Relaxed crystal structures

NaCl3 (Pnma), relaxed in r2SCAN+rVV10:
{"group": "Pnma", "cell": {"a": 27.63, "b": 3.831, "c": 3.921}, "sites": [["Na", "4c", 0.9447, 0.25, 0.7565], ["Cl", "4c", 0.0477, 0.25, 0.741], ["Cl", "4c", 0.1418, 0.25, 0.0264], ["Cl", "4c", 0.2087, 0.25, 0.242]]}

LiCl3 (Pnma), relaxed in r2SCAN+rVV10:
{"group": "Pnma", "cell": {"a": 4.916, "b": 3.911, "c": 21.309}, "sites": [["Li", "4c", 0.2525, 0.25, 0.0235], ["Cl", "4c", 0.7455, 0.25, 0.0388], ["Cl", "4c", 0.1343, 0.25, 0.1391], ["Cl", "4c", 0.4499, 0.25, 0.2005]]}

LiAgO2 (Pnma), relaxed in r2SCAN+rVV10:
{"group": "Pnma", "cell": {"a": 11.228, "b": 2.873, "c": 5.54}, "sites": [["Li", "4c", 0.3108, 0.25, 0.189], ["Ag", "4c", 0.0652, 0.25, 0.2598], ["O", "4c", 0.0587, 0.25, 0.7736], ["O", "4c", 0.8116, 0.25, 0.6827]]}

NaAgO2 (Pnma), relaxed in r2SCAN+rVV10:
{"group": "Pnma", "cell": {"a": 12.446, "b": 2.989, "c": 5.437}, "sites": [["Na", "4c", 0.3189, 0.25, 0.2356], ["Ag", "4c", 0.0684, 0.25, 0.2511], ["O", "4c", 0.0401, 0.25, 0.7548], ["O", "4c", 0.8222, 0.25, 0.737]]}

LiAgO2 (Pnma), relaxed in r2SCAN+rVV10:
{"group": "Pnma", "cell": {"a": 5.845, "b": 3.268, "c": 10.465}, "sites": [["Li", "4c", 0.2077, 0.25, 0.5282], ["Ag", "4c", 0.1193, 0.25, 0.2492], ["O", "4c", 0.3671, 0.25, 0.3759], ["O", "4c", 0.8719, 0.25, 0.3831]]}

LiAgO2 (Pnma), relaxed in r2SCAN+rVV10:
{"group": "Pnma", "cell": {"a": 5.765, "b": 2.931, "c": 11.1}, "sites": [["Li", "4c", 0.3263, 0.25, 0.3201], ["Ag", "4c", 0.2595, 0.25, 0.5569], ["O", "4c", 0.7872, 0.25, 0.5663], ["O", "4c", 0.6656, 0.25, 0.3268]]}

NaAgO2 (Pnma), relaxed in r2SCAN+rVV10:
{"group": "Pnma", "cell": {"a": 11.274, "b": 2.981, "c": 5.972}, "sites": [["Na", "4c", 0.1224, 0.25, 0.1258], ["Ag", "4c", 0.8774, 0.25, 0.3703], ["O", "4c", 0.0292, 0.25, 0.7721], ["O", "4c", 0.2185, 0.25, 0.4911]]}

LiAgO2 (Pnma), relaxed in r2SCAN:
{"group": "Pnma", "cell": {"a": 10.751, "b": 2.968, "c": 5.628}, "sites": [["Li", "4c", 0.0991, 0.25, 0.1291], ["Ag", "4c", 0.8763, 0.25, 0.3795], ["O", "4c", 0.0368, 0.25, 0.8029], ["O", "4c", 0.2038, 0.25, 0.4337]]}

NaAgO2 (Pnma), relaxed in r2SCAN:
{"group": "Pnma", "cell": {"a": 11.356, "b": 2.988, "c": 6.048}, "sites": [["Na", "4c", 0.1225, 0.25, 0.1277], ["Ag", "4c", 0.8776, 0.25, 0.3675], ["O", "4c", 0.0303, 0.25, 0.7741], ["O", "4c", 0.217, 0.25, 0.4949]]}
